Relaxed structures from a DFT study of the basal ⟨a⟩ edge dislocation in Ti (P63/mmc)

They can include metastable forms and reference structures, such as a clean host or a free molecule. Learned potentials proposed many of the starting structures, and made any amorphous part.

A clean dipole's atoms and cell (Ti372), relaxed in PBEsol:
372
Lattice="45.0838 0 0 0.0663 27.552 2.5127 0 0 5.0254" pbc="T T T"
Ti 31.863 0.67 0.849
Ti 34.833 0.684 0.847
Ti 31.888 5.241 0.821
Ti 28.958 5.304 0.821
Ti 34.817 5.254 0.821
Ti 37.744 5.339 0.821
Ti 26.03 5.423 0.824
Ti 40.673 5.469 0.825
Ti 23.093 5.572 0.829
Ti 43.611 5.614 0.83
Ti 20.136 5.722 0.839
Ti 1.482 5.755 0.839
Ti 28.893 0.739 0.854
Ti 37.813 0.782 0.86
Ti 25.891 0.89 0.866
Ti 40.815 0.939 0.864
Ti 22.883 1.062 0.869
Ti 43.816 1.104 0.867
Ti 19.869 1.238 0.877
Ti 1.737 1.266 0.874
Ti 4.762 1.431 0.884
Ti 16.838 1.414 0.886
Ti 7.807 1.582 0.886
Ti 10.799 1.628 0.876
Ti 13.79 1.574 0.886
Ti 4.481 5.889 0.861
Ti 17.136 5.867 0.862
Ti 7.567 6.031 0.908
Ti 14.048 6.021 0.909
Ti 10.807 6.155 0.968
Ti 30.399 2.979 1.632
Ti 33.35 2.952 1.633
Ti 36.301 3.004 1.633
Ti 27.447 3.076 1.63
Ti 39.256 3.121 1.629
Ti 24.478 3.226 1.626
Ti 42.225 3.272 1.628
Ti 0.12 3.428 1.625
Ti 21.497 3.391 1.622
Ti 3.122 3.585 1.613
Ti 18.49 3.559 1.611
Ti 6.173 3.747 1.596
Ti 15.433 3.733 1.594
Ti 9.277 3.91 1.601
Ti 12.329 3.906 1.601
Ti 33.355 7.526 1.641
Ti 30.454 7.552 1.644
Ti 36.253 7.579 1.645
Ti 27.561 7.65 1.648
Ti 33.354 16.687 1.632
Ti 39.143 7.692 1.65
Ti 24.68 7.787 1.654
Ti 42.024 7.831 1.655
Ti 21.81 7.935 1.665
Ti 44.896 7.973 1.667
Ti 2.662 8.109 1.694
Ti 18.96 8.08 1.692
Ti 30.507 12.143 1.654
Ti 33.357 12.104 1.651
Ti 36.205 12.181 1.659
Ti 27.674 12.271 1.672
Ti 39.031 12.322 1.675
Ti 24.856 12.431 1.687
Ti 41.852 12.475 1.688
Ti 22.045 12.594 1.704
Ti 44.669 12.628 1.704
Ti 2.396 12.781 1.725
Ti 19.239 12.756 1.725
Ti 5.198 12.94 1.746
Ti 16.44 12.924 1.746
Ti 30.579 16.748 1.665
Ti 36.103 16.825 1.68
Ti 27.837 16.945 1.687
Ti 38.864 17 1.688
Ti 25.058 17.117 1.695
Ti 41.661 17.154 1.695
Ti 22.246 17.275 1.702
Ti 44.486 17.301 1.702
Ti 2.242 17.449 1.708
Ti 19.414 17.43 1.709
Ti 5.092 17.592 1.713
Ti 16.569 17.579 1.713
Ti 7.956 17.705 1.712
Ti 13.708 17.699 1.712
Ti 10.832 17.75 1.709
Ti 16.149 8.234 1.756
Ti 5.475 8.253 1.756
Ti 7.996 13.102 1.756
Ti 13.645 13.095 1.755
Ti 10.821 13.173 1.757
Ti 13.438 8.447 1.866
Ti 8.188 8.454 1.866
Ti 10.813 8.654 1.881
Ti 33.332 18.926 3.13
Ti 30.697 19.063 3.131
Ti 35.955 19.16 3.172
Ti 28.017 19.294 3.238
Ti 33.352 5.238 3.333
Ti 30.423 5.263 3.334
Ti 36.281 5.289 3.334
Ti 27.495 5.358 3.334
Ti 39.207 5.399 3.336
Ti 24.563 5.496 3.339
Ti 42.141 5.542 3.34
Ti 21.617 5.648 3.346
Ti 45.086 5.686 3.346
Ti 30.479 9.848 3.302
Ti 33.357 9.816 3.304
Ti 36.231 9.878 3.301
Ti 27.615 9.956 3.301
Ti 39.091 10.001 3.301
Ti 24.767 10.102 3.304
Ti 41.939 10.146 3.306
Ti 21.932 10.257 3.31
Ti 44.777 10.293 3.313
Ti 2.514 10.441 3.32
Ti 19.115 10.414 3.317
Ti 5.303 10.599 3.327
Ti 16.328 10.582 3.325
Ti 8.055 10.781 3.34
Ti 13.578 10.774 3.34
Ti 30.531 14.441 3.26
Ti 33.357 14.393 3.257
Ti 36.177 14.494 3.257
Ti 27.732 14.605 3.263
Ti 38.974 14.657 3.271
Ti 24.934 14.774 3.284
Ti 41.778 14.815 3.293
Ti 22.13 14.937 3.306
Ti 44.59 14.968 3.313
Ti 2.324 15.121 3.328
Ti 19.319 15.099 3.323
Ti 5.146 15.274 3.341
Ti 16.502 15.26 3.339
Ti 38.695 19.343 3.275
Ti 25.219 19.453 3.313
Ti 41.518 19.483 3.327
Ti 22.375 19.599 3.344
Ti 44.374 19.621 3.35
Ti 30.379 0.695 3.361
Ti 33.349 0.667 3.362
Ti 36.318 0.722 3.365
Ti 27.395 0.807 3.375
Ti 39.315 0.86 3.376
Ti 24.388 0.975 3.38
Ti 42.316 1.021 3.379
Ti 0.232 1.184 3.382
Ti 21.378 1.15 3.385
Ti 3.247 1.35 3.391
Ti 18.355 1.327 3.393
Ti 6.286 1.512 3.404
Ti 15.312 1.501 3.405
Ti 9.308 1.618 3.39
Ti 12.289 1.614 3.39
Ti 2.974 5.822 3.362
Ti 18.645 5.795 3.362
Ti 15.609 5.939 3.392
Ti 6.007 5.956 3.391
Ti 10.816 10.878 3.388
Ti 7.976 15.406 3.358
Ti 13.675 15.4 3.357
Ti 10.826 15.462 3.363
Ti 19.508 19.746 3.358
Ti 2.165 19.762 3.359
Ti 5.047 19.899 3.364
Ti 16.629 19.888 3.364
Ti 7.94 20.002 3.369
Ti 10.839 20.04 3.373
Ti 13.738 19.996 3.369
Ti 31.899 23.642 3.406
Ti 34.957 23.679 3.419
Ti 28.802 23.791 3.423
Ti 38.057 23.852 3.413
Ti 25.732 23.969 3.405
Ti 41.097 24.013 3.397
Ti 22.716 24.139 3.393
Ti 44.091 24.167 3.388
Ti 1.983 24.324 3.385
Ti 19.731 24.304 3.388
Ti 4.951 24.472 3.384
Ti 16.759 24.459 3.385
Ti 7.903 24.576 3.38
Ti 10.854 24.613 3.381
Ti 13.806 24.57 3.381
Ti 9.182 6.11 3.461
Ti 12.432 6.106 3.462
Ti 33.459 21.418 4.049
Ti 28.923 3.02 4.145
Ti 31.875 2.955 4.145
Ti 34.826 2.97 4.145
Ti 25.965 3.148 4.14
Ti 37.776 3.054 4.145
Ti 40.741 3.195 4.141
Ti 22.99 3.308 4.138
Ti 43.713 3.351 4.139
Ti 1.616 3.505 4.133
Ti 19.998 3.473 4.13
Ti 16.969 3.645 4.116
Ti 4.64 3.665 4.118
Ti 7.725 3.838 4.103
Ti 13.88 3.829 4.102
Ti 10.803 3.929 4.125
Ti 31.959 16.691 4.148
Ti 30.21 21.507 4.088
Ti 36.679 21.566 4.119
Ti 27.087 21.668 4.146
Ti 33.412 25.937 4.137
Ti 30.428 25.969 4.131
Ti 36.415 26.008 4.124
Ti 27.387 26.113 4.124
Ti 39.46 26.167 4.132
Ti 24.351 26.289 4.136
Ti 42.481 26.332 4.141
Ti 0.399 26.495 4.147
Ti 21.333 26.465 4.143
Ti 18.325 26.639 4.147
Ti 31.903 7.529 4.154
Ti 34.805 7.543 4.156
Ti 29.007 7.594 4.158
Ti 37.7 7.631 4.16
Ti 26.119 7.715 4.164
Ti 40.584 7.76 4.165
Ti 23.243 7.861 4.171
Ti 43.462 7.902 4.173
Ti 1.241 8.041 4.19
Ti 20.382 8.008 4.189
Ti 4.075 8.178 4.231
Ti 17.548 8.155 4.229
Ti 31.932 12.108 4.164
Ti 34.782 12.131 4.165
Ti 29.087 12.2 4.175
Ti 37.62 12.247 4.181
Ti 26.265 12.351 4.191
Ti 40.442 12.398 4.194
Ti 23.45 12.513 4.208
Ti 43.261 12.552 4.209
Ti 0.992 12.704 4.227
Ti 20.641 12.675 4.226
Ti 17.839 12.839 4.249
Ti 3.798 12.86 4.249
Ti 34.738 16.729 4.173
Ti 29.214 16.852 4.195
Ti 37.479 16.916 4.198
Ti 26.453 17.034 4.204
Ti 40.258 17.079 4.204
Ti 23.656 17.197 4.211
Ti 43.071 17.228 4.211
Ti 0.821 17.375 4.218
Ti 20.832 17.352 4.218
Ti 3.666 17.521 4.224
Ti 17.992 17.506 4.224
Ti 15.14 17.645 4.225
Ti 6.522 17.655 4.225
Ti 9.392 17.738 4.223
Ti 12.272 17.735 4.223
Ti 39.739 21.703 4.157
Ti 24.073 21.812 4.171
Ti 42.725 21.837 4.177
Ti 0.592 21.98 4.185
Ti 21.111 21.96 4.183
Ti 3.527 22.125 4.189
Ti 18.17 22.111 4.189
Ti 6.455 22.247 4.193
Ti 15.24 22.239 4.193
Ti 9.383 22.319 4.192
Ti 12.311 22.316 4.192
Ti 3.4 26.658 4.15
Ti 6.401 26.81 4.156
Ti 15.32 26.799 4.156
Ti 9.375 26.89 4.166
Ti 12.345 26.886 4.166
Ti 6.848 8.341 4.32
Ti 14.776 8.328 4.319
Ti 6.598 13.022 4.268
Ti 15.043 13.01 4.268
Ti 9.408 13.156 4.266
Ti 12.234 13.152 4.266
Ti 9.492 8.579 4.402
Ti 12.135 8.578 4.401
Ti 31.999 18.939 5.641
Ti 34.637 19.037 5.64
Ti 29.374 19.189 5.694
Ti 37.308 19.263 5.742
Ti 31.917 9.82 5.816
Ti 34.796 9.837 5.815
Ti 29.045 9.894 5.814
Ti 37.663 9.934 5.814
Ti 26.189 10.027 5.814
Ti 40.516 10.073 5.816
Ti 23.347 10.179 5.819
Ti 43.36 10.22 5.822
Ti 20.52 10.335 5.826
Ti 1.107 10.367 5.829
Ti 3.913 10.517 5.836
Ti 17.717 10.495 5.834
Ti 6.684 10.684 5.842
Ti 14.948 10.672 5.841
Ti 31.944 14.398 5.771
Ti 34.77 14.427 5.773
Ti 29.127 14.517 5.77
Ti 37.574 14.577 5.774
Ti 26.332 14.689 5.786
Ti 40.375 14.738 5.795
Ti 23.532 14.856 5.808
Ti 43.183 14.891 5.816
Ti 0.915 15.044 5.833
Ti 20.724 15.018 5.828
Ti 3.734 15.198 5.848
Ti 17.911 15.18 5.844
Ti 26.626 19.377 5.795
Ti 40.101 19.415 5.82
Ti 23.801 19.526 5.844
Ti 9.424 10.862 5.877
Ti 12.209 10.859 5.878
Ti 6.558 15.347 5.861
Ti 15.092 15.336 5.859
Ti 9.401 15.448 5.875
Ti 12.251 15.445 5.875
Ti 42.943 19.551 5.854
Ti 0.726 19.691 5.868
Ti 20.944 19.673 5.865
Ti 3.605 19.833 5.874
Ti 18.07 19.819 5.874
Ti 15.185 19.948 5.88
Ti 6.492 19.956 5.88
Ti 9.388 20.031 5.884
Ti 12.29 20.028 5.884
Ti 33.42 23.637 5.917
Ti 30.358 23.698 5.934
Ti 36.513 23.765 5.935
Ti 27.258 23.883 5.926
Ti 39.583 23.932 5.917
Ti 24.219 24.055 5.911
Ti 42.598 24.091 5.904
Ti 0.497 24.246 5.899
Ti 21.221 24.222 5.903
Ti 3.467 24.4 5.898
Ti 18.244 24.384 5.9
Ti 6.429 24.533 5.893
Ti 15.281 24.523 5.894
Ti 9.379 24.604 5.894
Ti 12.329 24.601 5.894
Ti 31.837 21.428 6.565
Ti 35.087 21.487 6.595
Ti 28.625 21.592 6.636
Ti 31.922 25.941 6.65
Ti 28.914 26.03 6.635
Ti 34.905 25.957 6.646
Ti 37.94 26.085 6.637
Ti 25.866 26.201 6.644
Ti 40.972 26.249 6.649
Ti 38.221 21.637 6.656
Ti 25.572 21.739 6.672
Ti 41.239 21.769 6.682
Ti 22.588 21.885 6.691
Ti 44.203 21.908 6.694
Ti 19.639 22.036 6.699
Ti 2.06 22.053 6.7
Ti 4.992 22.192 6.704
Ti 16.704 22.18 6.704
Ti 7.918 22.292 6.705
Ti 10.847 22.327 6.706
Ti 13.777 22.286 6.705
Ti 22.839 26.377 6.652
Ti 43.983 26.413 6.658
Ti 1.9 26.578 6.661
Ti 19.829 26.553 6.658
Ti 4.901 26.738 6.664
Ti 16.821 26.723 6.662
Ti 7.891 26.86 6.677
Ti 10.86 26.899 6.677
Ti 13.829 26.853 6.677

A clean dipole's atoms and cell (Ti372), relaxed in PBEsol:
372
Lattice="45.0796 0 0 0.0785 27.554 2.5127 0 0 5.0254" pbc="T T T"
Ti 31.974 5.239 0.825
Ti 34.902 5.244 0.826
Ti 29.045 5.31 0.825
Ti 37.83 5.322 0.826
Ti 26.116 5.433 0.828
Ti 40.758 5.448 0.83
Ti 23.176 5.583 0.833
Ti 43.693 5.594 0.834
Ti 1.566 5.736 0.842
Ti 20.216 5.733 0.845
Ti 28.97 0.747 0.86
Ti 31.942 0.668 0.852
Ti 34.912 0.673 0.852
Ti 37.888 0.762 0.864
Ti 25.967 0.903 0.869
Ti 40.889 0.917 0.868
Ti 22.958 1.076 0.873
Ti 43.89 1.08 0.871
Ti 1.811 1.242 0.878
Ti 19.941 1.254 0.881
Ti 4.833 1.406 0.887
Ti 16.906 1.431 0.892
Ti 7.878 1.561 0.893
Ti 10.877 1.622 0.88
Ti 13.863 1.582 0.887
Ti 4.556 5.869 0.863
Ti 17.206 5.879 0.869
Ti 7.623 6.006 0.902
Ti 14.096 6.04 0.924
Ti 10.848 6.145 0.969
Ti 33.432 2.946 1.637
Ti 30.481 2.981 1.636
Ti 36.383 2.99 1.638
Ti 27.528 3.085 1.633
Ti 39.336 3.1 1.635
Ti 24.557 3.239 1.629
Ti 42.304 3.25 1.634
Ti 0.2 3.407 1.631
Ti 21.574 3.404 1.624
Ti 3.197 3.561 1.62
Ti 18.561 3.574 1.612
Ti 6.239 3.721 1.604
Ti 15.495 3.753 1.595
Ti 9.34 3.89 1.6
Ti 12.396 3.913 1.61
Ti 33.444 7.519 1.645
Ti 30.545 7.554 1.648
Ti 36.343 7.565 1.65
Ti 33.46 16.681 1.632
Ti 27.653 7.658 1.653
Ti 39.234 7.673 1.655
Ti 24.774 7.798 1.659
Ti 42.116 7.811 1.66
Ti 21.906 7.946 1.671
Ti 44.989 7.953 1.67
Ti 2.764 8.089 1.694
Ti 19.061 8.092 1.701
Ti 5.584 8.23 1.749
Ti 30.606 12.149 1.66
Ti 33.455 12.098 1.656
Ti 36.303 12.164 1.662
Ti 27.776 12.284 1.678
Ti 39.131 12.301 1.678
Ti 24.959 12.445 1.693
Ti 41.953 12.454 1.692
Ti 22.149 12.607 1.71
Ti 44.771 12.607 1.707
Ti 2.503 12.759 1.727
Ti 19.345 12.771 1.731
Ti 5.306 12.916 1.748
Ti 30.692 16.765 1.674
Ti 36.215 16.798 1.682
Ti 27.947 16.96 1.693
Ti 38.971 16.977 1.693
Ti 25.164 17.13 1.7
Ti 41.764 17.133 1.699
Ti 22.35 17.288 1.707
Ti 44.586 17.28 1.706
Ti 2.346 17.427 1.712
Ti 19.516 17.444 1.713
Ti 5.195 17.571 1.717
Ti 16.67 17.592 1.716
Ti 8.056 17.69 1.717
Ti 10.931 17.745 1.713
Ti 13.808 17.706 1.716
Ti 16.259 8.251 1.772
Ti 16.548 12.941 1.753
Ti 8.104 13.078 1.761
Ti 13.75 13.109 1.758
Ti 10.925 13.168 1.761
Ti 8.315 8.417 1.855
Ti 13.57 8.479 1.882
Ti 10.938 8.641 1.887
Ti 33.452 18.909 3.137
Ti 30.824 19.087 3.143
Ti 36.075 19.13 3.163
Ti 33.438 5.232 3.337
Ti 30.509 5.266 3.338
Ti 36.367 5.275 3.339
Ti 27.581 5.366 3.338
Ti 39.292 5.38 3.341
Ti 24.648 5.508 3.343
Ti 42.225 5.521 3.344
Ti 33.45 9.809 3.309
Ti 30.574 9.851 3.305
Ti 36.325 9.863 3.306
Ti 27.712 9.966 3.304
Ti 39.188 9.981 3.306
Ti 24.866 10.114 3.307
Ti 42.036 10.125 3.311
Ti 22.033 10.27 3.314
Ti 44.876 10.273 3.317
Ti 2.62 10.42 3.324
Ti 19.22 10.428 3.321
Ti 5.415 10.574 3.33
Ti 16.439 10.6 3.328
Ti 8.172 10.749 3.34
Ti 13.696 10.798 3.349
Ti 33.458 14.387 3.261
Ti 30.633 14.451 3.263
Ti 36.281 14.472 3.262
Ti 27.837 14.619 3.269
Ti 39.078 14.635 3.274
Ti 25.039 14.788 3.29
Ti 41.881 14.794 3.296
Ti 44.692 14.946 3.316
Ti 22.235 14.951 3.311
Ti 2.431 15.098 3.331
Ti 19.424 15.114 3.328
Ti 5.252 15.251 3.345
Ti 16.607 15.275 3.344
Ti 28.128 19.309 3.253
Ti 38.801 19.322 3.271
Ti 25.322 19.466 3.321
Ti 41.619 19.464 3.329
Ti 22.476 19.612 3.35
Ti 30.458 0.698 3.365
Ti 33.427 0.66 3.366
Ti 36.396 0.706 3.368
Ti 27.47 0.819 3.379
Ti 39.389 0.837 3.38
Ti 24.462 0.988 3.384
Ti 42.389 0.997 3.383
Ti 0.309 1.161 3.386
Ti 21.452 1.165 3.389
Ti 3.32 1.325 3.395
Ti 18.426 1.343 3.397
Ti 6.354 1.487 3.407
Ti 15.379 1.516 3.408
Ti 9.385 1.607 3.396
Ti 12.367 1.615 3.393
Ti 0.087 5.666 3.351
Ti 21.7 5.659 3.35
Ti 3.053 5.803 3.364
Ti 18.72 5.806 3.368
Ti 6.075 5.935 3.39
Ti 15.672 5.954 3.403
Ti 10.924 10.874 3.388
Ti 8.079 15.388 3.36
Ti 13.776 15.409 3.362
Ti 10.927 15.457 3.367
Ti 44.472 19.601 3.353
Ti 2.265 19.742 3.363
Ti 19.607 19.76 3.362
Ti 5.146 19.88 3.368
Ti 16.728 19.899 3.368
Ti 8.037 19.988 3.373
Ti 10.936 20.035 3.376
Ti 13.836 20.002 3.373
Ti 31.978 23.645 3.413
Ti 35.032 23.66 3.42
Ti 28.877 23.808 3.425
Ti 38.134 23.83 3.42
Ti 25.814 23.985 3.407
Ti 41.179 23.991 3.404
Ti 44.177 24.146 3.393
Ti 22.803 24.154 3.396
Ti 2.074 24.302 3.39
Ti 19.82 24.32 3.391
Ti 5.042 24.452 3.389
Ti 16.85 24.473 3.387
Ti 7.996 24.563 3.384
Ti 10.947 24.609 3.385
Ti 13.898 24.575 3.385
Ti 9.222 6.084 3.453
Ti 12.471 6.122 3.475
Ti 29.006 3.025 4.149
Ti 31.957 2.954 4.149
Ti 34.907 2.959 4.15
Ti 26.044 3.159 4.142
Ti 40.82 3.174 4.147
Ti 23.069 3.321 4.14
Ti 43.79 3.329 4.145
Ti 1.694 3.483 4.14
Ti 20.073 3.488 4.132
Ti 4.712 3.641 4.126
Ti 17.037 3.661 4.117
Ti 7.785 3.808 4.108
Ti 13.94 3.849 4.107
Ti 10.874 3.923 4.127
Ti 33.517 21.408 4.051
Ti 30.271 21.522 4.101
Ti 36.748 21.544 4.117
Ti 33.5 25.932 4.142
Ti 30.513 25.976 4.133
Ti 36.496 25.99 4.13
Ti 27.468 26.129 4.129
Ti 39.542 26.145 4.136
Ti 24.435 26.305 4.139
Ti 42.565 26.31 4.145
Ti 21.418 26.482 4.147
Ti 37.857 3.037 4.151
Ti 31.993 7.527 4.159
Ti 34.895 7.532 4.16
Ti 29.098 7.6 4.162
Ti 37.79 7.614 4.164
Ti 26.213 7.725 4.168
Ti 40.676 7.74 4.17
Ti 23.338 7.872 4.176
Ti 43.555 7.883 4.177
Ti 1.34 8.022 4.192
Ti 20.48 8.019 4.196
Ti 4.18 8.157 4.228
Ti 17.652 8.169 4.242
Ti 32.03 12.109 4.168
Ti 34.879 12.118 4.169
Ti 29.187 12.21 4.182
Ti 37.72 12.226 4.185
Ti 26.367 12.364 4.197
Ti 40.543 12.377 4.198
Ti 23.554 12.526 4.214
Ti 43.362 12.531 4.212
Ti 1.098 12.683 4.229
Ti 20.746 12.689 4.233
Ti 32.065 16.692 4.16
Ti 34.849 16.708 4.172
Ti 29.325 16.869 4.201
Ti 37.588 16.892 4.203
Ti 26.56 17.048 4.209
Ti 40.363 17.058 4.209
Ti 23.76 17.21 4.216
Ti 43.172 17.207 4.215
Ti 0.925 17.353 4.222
Ti 20.935 17.366 4.223
Ti 3.77 17.5 4.228
Ti 18.095 17.52 4.228
Ti 6.623 17.636 4.23
Ti 9.492 17.728 4.228
Ti 12.371 17.737 4.227
Ti 15.241 17.656 4.229
Ti 27.168 21.68 4.153
Ti 39.82 21.684 4.16
Ti 24.161 21.824 4.176
Ti 42.812 21.817 4.181
Ti 0.685 21.959 4.189
Ti 21.202 21.974 4.187
Ti 3.621 22.104 4.193
Ti 18.264 22.125 4.192
Ti 6.55 22.231 4.197
Ti 15.335 22.248 4.196
Ti 9.477 22.31 4.196
Ti 12.406 22.316 4.197
Ti 0.487 26.472 4.152
Ti 3.487 26.635 4.155
Ti 18.41 26.656 4.151
Ti 6.489 26.79 4.159
Ti 15.408 26.811 4.162
Ti 9.466 26.881 4.17
Ti 12.436 26.887 4.169
Ti 6.967 8.312 4.309
Ti 14.897 8.354 4.34
Ti 3.906 12.836 4.251
Ti 17.947 12.856 4.255
Ti 6.707 12.996 4.271
Ti 15.152 13.03 4.272
Ti 9.512 13.14 4.27
Ti 12.337 13.157 4.271
Ti 9.629 8.539 4.406
Ti 12.269 8.607 4.402
Ti 32.124 18.959 5.643
Ti 34.766 19.005 5.642
Ti 29.492 19.209 5.712
Ti 37.421 19.238 5.735
Ti 32.011 9.819 5.82
Ti 34.89 9.826 5.82
Ti 29.141 9.902 5.818
Ti 37.758 9.916 5.819
Ti 26.288 10.038 5.818
Ti 40.613 10.052 5.821
Ti 23.448 10.191 5.823
Ti 43.458 10.2 5.827
Ti 1.211 10.346 5.834
Ti 20.623 10.348 5.83
Ti 4.021 10.495 5.84
Ti 17.825 10.511 5.837
Ti 6.798 10.658 5.846
Ti 15.061 10.693 5.845
Ti 32.046 14.4 5.777
Ti 34.871 14.412 5.778
Ti 29.233 14.531 5.774
Ti 37.678 14.554 5.777
Ti 26.438 14.703 5.792
Ti 40.478 14.716 5.797
Ti 23.638 14.869 5.814
Ti 43.286 14.87 5.819
Ti 1.021 15.022 5.837
Ti 20.83 15.032 5.833
Ti 18.016 15.195 5.849
Ti 26.732 19.39 5.807
Ti 40.204 19.396 5.819
Ti 9.537 10.841 5.873
Ti 12.319 10.865 5.89
Ti 3.84 15.175 5.851
Ti 6.663 15.325 5.863
Ti 15.196 15.349 5.866
Ti 9.502 15.435 5.878
Ti 12.352 15.448 5.879
Ti 23.903 19.539 5.851
Ti 43.042 19.532 5.856
Ti 0.827 19.671 5.872
Ti 21.044 19.686 5.87
Ti 3.705 19.813 5.879
Ti 18.169 19.833 5.877
Ti 6.59 19.939 5.884
Ti 9.485 20.022 5.887
Ti 12.387 20.029 5.888
Ti 15.283 19.957 5.884
Ti 33.501 23.631 5.919
Ti 30.431 23.713 5.94
Ti 36.586 23.74 5.941
Ti 27.337 23.898 5.928
Ti 39.663 23.911 5.924
Ti 24.304 24.071 5.913
Ti 42.683 24.07 5.91
Ti 0.587 24.224 5.904
Ti 21.309 24.237 5.905
Ti 3.558 24.378 5.902
Ti 18.333 24.399 5.903
Ti 6.521 24.516 5.898
Ti 15.373 24.532 5.897
Ti 9.471 24.595 5.898
Ti 12.421 24.602 5.898
Ti 31.894 21.439 6.575
Ti 35.143 21.465 6.59
Ti 28.7 21.605 6.646
Ti 28.995 26.044 6.638
Ti 38.02 26.064 6.641
Ti 25.949 26.216 6.649
Ti 38.298 21.618 6.657
Ti 25.656 21.751 6.679
Ti 41.324 21.75 6.685
Ti 22.678 21.899 6.695
Ti 44.291 21.887 6.698
Ti 2.154 22.032 6.705
Ti 19.731 22.05 6.703
Ti 5.087 22.173 6.708
Ti 16.798 22.191 6.708
Ti 8.013 22.278 6.709
Ti 10.942 22.323 6.71
Ti 13.871 22.291 6.708
Ti 32.01 25.942 6.654
Ti 34.992 25.947 6.652
Ti 41.055 26.227 6.654
Ti 22.924 26.394 6.656
Ti 44.068 26.392 6.663
Ti 1.987 26.555 6.666
Ti 19.914 26.57 6.661
Ti 4.987 26.714 6.669
Ti 16.906 26.74 6.667
Ti 7.982 26.846 6.68
Ti 10.951 26.895 6.681
Ti 13.92 26.859 6.681
